Relaxed structures: P-6m2 MoC(10-10) on I4/mmm RbAgO(110)

10 cells of MoC(10-10) on 2 of RbAgO(110), with [1-210] along [001]; the film is strained by +0.0% and −1.2% in the plane and +0.4% along its normal. The learned potential PET-MAD placed the film on the substrate, for up to three pairs of terminations. DFT then relaxed up to 6 Å on each side of the interface, with the rest of the substrate held and the rest of the film rigid, and the same atoms of each slab alone.

The interface (24 Ag, 50 C, 50 Mo, 24 O and 24 Rb atoms), relaxed in r2SCAN+rVV10:
172
Lattice="5.7457 0 0 0 14.0963 0 0 0 46.08" pbc="T T F"
Rb 0.003 2.295 6.962
Rb 2.879 4.753 6.963
Rb 2.876 9.343 6.962
Rb 0.006 11.801 6.963
Ag 2.876 0 7.268
O 2.875 2.053 7.295
O 0.008 4.995 7.29
Ag 0.003 7.048 7.268
O 0.002 9.101 7.295
O 2.881 12.043 7.29
Ag 2.874 2.071 9.339
Ag 0.005 4.983 9.336
Ag 0.002 9.119 9.339
Ag 2.878 12.031 9.336
Ag 2.873 0 11.394
O 2.873 2.046 11.385
O 0 5.002 11.385
Ag 0 7.048 11.394
O 0 9.094 11.385
O 2.873 12.05 11.385
Rb 0 2.209 11.547
Rb 2.873 4.84 11.547
Rb 2.873 9.257 11.547
Rb 0 11.888 11.547
Rb 2.873 2.209 14.178
Rb 0 4.84 14.178
Rb 0 9.257 14.178
Rb 2.873 11.888 14.178
Ag 0 0 14.332
O 0 2.046 14.341
O 2.873 5.002 14.341
Ag 2.873 7.048 14.332
O 2.873 9.094 14.341
O 0 12.05 14.341
Ag 0 2.055 16.387
Ag 2.873 4.993 16.387
Ag 2.873 9.104 16.387
Ag 0 12.041 16.387
Ag 0 0 18.442
O 0 2.046 18.433
O 2.873 5.002 18.433
Ag 2.873 7.048 18.442
O 2.873 9.094 18.433
O 0 12.05 18.433
Rb 2.873 2.209 18.596
Rb 0 4.84 18.596
Rb 0 9.257 18.596
Rb 2.873 11.888 18.596
Rb 0 2.209 21.227
Rb 2.873 4.84 21.227
Ag 5.743 7.048 21.198
Rb 2.873 9.257 21.227
Rb 0 11.888 21.227
O 5.745 5.009 21.341
O -0.001 9.085 21.349
O 2.873 2.035 21.439
O 2.873 12.059 21.439
Ag 2.872 14.095 21.374
Ag 0.028 5.326 23.378
Ag 0.032 8.755 23.386
Ag 2.893 1.912 23.495
Ag 2.9 12.174 23.495
O 0.053 5.363 25.378
O 0.064 8.703 25.387
O 2.911 2.017 25.514
Rb 0.036 2.467 25.533
Rb 2.923 4.824 25.523
Rb 2.933 9.252 25.525
Rb 0.049 11.612 25.538
O 2.927 12.059 25.512
Ag 2.934 14.086 26.017
Ag 0.112 7.029 26.627
C 3.029 14.07 28.296
C 0.155 5.677 28.361
C 0.155 8.367 28.363
C 0.155 14.068 28.389
C 0.157 2.806 28.474
C 3.03 2.804 28.497
C 3.029 5.607 28.467
C 3.029 8.434 28.466
C 0.157 11.235 28.476
C 3.03 11.238 28.494
Mo 1.59 1.386 29.051
Mo 4.468 1.386 29.054
Mo 1.592 4.204 29.077
Mo 4.466 4.204 29.077
Mo 1.605 7.021 29.108
Mo 4.451 7.021 29.113
Mo 1.592 9.839 29.078
Mo 4.466 9.838 29.078
Mo 1.591 12.656 29.051
Mo 4.468 12.656 29.054
C 1.595 2.789 30.778
C 4.465 2.79 30.779
C 1.594 5.608 30.786
C 4.465 5.608 30.787
C 1.594 8.433 30.787
C 4.465 8.433 30.788
C 1.595 11.252 30.778
C 4.465 11.251 30.779
C 1.599 14.069 30.752
C 4.46 14.069 30.754
Mo 0.157 1.379 31.6
Mo 3.03 1.38 31.601
Mo 0.157 4.2 31.612
Mo 3.03 4.201 31.611
Mo 0.157 7.021 31.617
Mo 3.029 7.021 31.625
Mo 0.157 9.841 31.612
Mo 3.03 9.841 31.612
Mo 0.157 12.662 31.6
Mo 3.03 12.662 31.601
C 0.158 2.791 33.286
C 3.031 2.791 33.286
C 0.158 5.61 33.286
C 3.031 5.61 33.286
C 0.158 8.429 33.286
C 3.031 8.429 33.286
C 0.158 11.248 33.286
C 3.031 11.248 33.286
C 0.158 14.068 33.286
C 3.031 14.068 33.286
Mo 1.593 1.384 34.133
Mo 4.466 1.384 34.133
Mo 1.593 4.203 34.133
Mo 4.466 4.203 34.133
Mo 1.593 7.022 34.133
Mo 4.466 7.022 34.133
Mo 1.593 9.842 34.133
Mo 4.466 9.842 34.133
Mo 1.593 12.661 34.133
Mo 4.466 12.661 34.133
C 1.592 2.791 35.813
C 4.465 2.791 35.813
C 1.592 5.61 35.813
C 4.465 5.61 35.813
C 1.592 8.43 35.813
C 4.465 8.43 35.813
C 1.592 11.249 35.813
C 4.465 11.249 35.813
C 1.592 14.068 35.813
C 4.465 14.068 35.813
Mo 0.157 1.385 36.661
Mo 3.03 1.385 36.661
Mo 0.157 4.204 36.661
Mo 3.03 4.204 36.661
Mo 0.157 7.023 36.661
Mo 3.03 7.023 36.661
Mo 0.157 9.843 36.661
Mo 3.03 9.843 36.661
Mo 0.157 12.662 36.661
Mo 3.03 12.662 36.661
C 0.156 2.789 38.383
C 3.029 2.789 38.383
C 0.156 5.609 38.383
C 3.029 5.609 38.383
C 0.156 8.428 38.383
C 3.029 8.428 38.383
C 0.156 11.247 38.383
C 3.029 11.247 38.383
C 0.156 14.067 38.383
C 3.029 14.067 38.383
Mo 1.592 1.383 39.098
Mo 4.465 1.383 39.098
Mo 1.592 4.202 39.098
Mo 4.465 4.202 39.098
Mo 1.592 7.022 39.098
Mo 4.465 7.022 39.098
Mo 1.592 9.841 39.098
Mo 4.465 9.841 39.098
Mo 1.592 12.66 39.098
Mo 4.465 12.66 39.098

The strained slab of P-6m2 MoC(10-10) alone (50 C and 50 Mo atoms), relaxed in r2SCAN+rVV10:
100
Lattice="5.7457 0 0 0 14.0963 0 0 0 24" pbc="T T F"
C 0.183 2.789 6.648
C 3.056 2.79 6.647
C 0.183 5.609 6.647
C 3.056 5.609 6.648
C 0.183 8.428 6.648
C 3.056 8.428 6.647
C 0.183 11.247 6.648
C 3.056 11.247 6.647
C 0.183 14.066 6.648
C 3.056 14.066 6.647
Mo 1.62 1.38 7.244
Mo 4.492 1.38 7.244
Mo 1.62 4.199 7.244
Mo 4.493 4.199 7.244
Mo 1.62 7.019 7.244
Mo 4.493 7.019 7.244
Mo 1.62 9.838 7.244
Mo 4.493 9.838 7.244
Mo 1.62 12.657 7.244
Mo 4.493 12.657 7.244
C 1.62 2.789 8.959
C 4.493 2.789 8.959
C 1.62 5.608 8.959
C 4.493 5.608 8.959
C 1.62 8.427 8.959
C 4.493 8.428 8.959
C 1.62 11.247 8.959
C 4.493 11.247 8.959
C 1.62 14.066 8.959
C 4.493 14.066 8.959
Mo 0.184 1.38 9.786
Mo 3.056 1.38 9.786
Mo 0.184 4.199 9.786
Mo 3.056 4.199 9.786
Mo 0.184 7.018 9.786
Mo 3.056 7.018 9.786
Mo 0.184 9.837 9.786
Mo 3.056 9.837 9.786
Mo 0.184 12.657 9.786
Mo 3.056 12.657 9.786
C 0.184 2.788 11.463
C 3.057 2.788 11.463
C 0.184 5.607 11.463
C 3.057 5.607 11.463
C 0.184 8.426 11.463
C 3.057 8.426 11.463
C 0.184 11.245 11.463
C 3.057 11.245 11.463
C 0.184 14.065 11.463
C 3.057 14.065 11.463
Mo 1.619 1.381 12.31
Mo 4.492 1.381 12.31
Mo 1.619 4.2 12.31
Mo 4.492 4.2 12.31
Mo 1.619 7.02 12.31
Mo 4.492 7.02 12.31
Mo 1.619 9.839 12.31
Mo 4.492 9.839 12.31
Mo 1.619 12.658 12.31
Mo 4.492 12.658 12.31
C 1.619 2.788 13.99
C 4.492 2.788 13.99
C 1.619 5.607 13.99
C 4.492 5.607 13.99
C 1.619 8.427 13.99
C 4.492 8.427 13.99
C 1.619 11.246 13.99
C 4.492 11.246 13.99
C 1.619 14.065 13.99
C 4.492 14.065 13.99
Mo 0.183 1.382 14.838
Mo 3.056 1.382 14.838
Mo 0.183 4.201 14.838
Mo 3.056 4.201 14.838
Mo 0.183 7.021 14.838
Mo 3.056 7.021 14.838
Mo 0.183 9.84 14.838
Mo 3.056 9.84 14.838
Mo 0.183 12.659 14.838
Mo 3.056 12.659 14.838
C 0.182 2.787 16.56
C 3.055 2.787 16.56
C 0.182 5.606 16.56
C 3.055 5.606 16.56
C 0.182 8.425 16.56
C 3.055 8.425 16.56
C 0.182 11.245 16.56
C 3.055 11.245 16.56
C 0.182 14.064 16.56
C 3.055 14.064 16.56
Mo 1.618 1.381 17.276
Mo 4.491 1.381 17.276
Mo 1.618 4.2 17.276
Mo 4.491 4.2 17.276
Mo 1.618 7.019 17.276
Mo 4.491 7.019 17.276
Mo 1.618 9.838 17.276
Mo 4.491 9.838 17.276
Mo 1.618 12.658 17.276
Mo 4.491 12.658 17.276
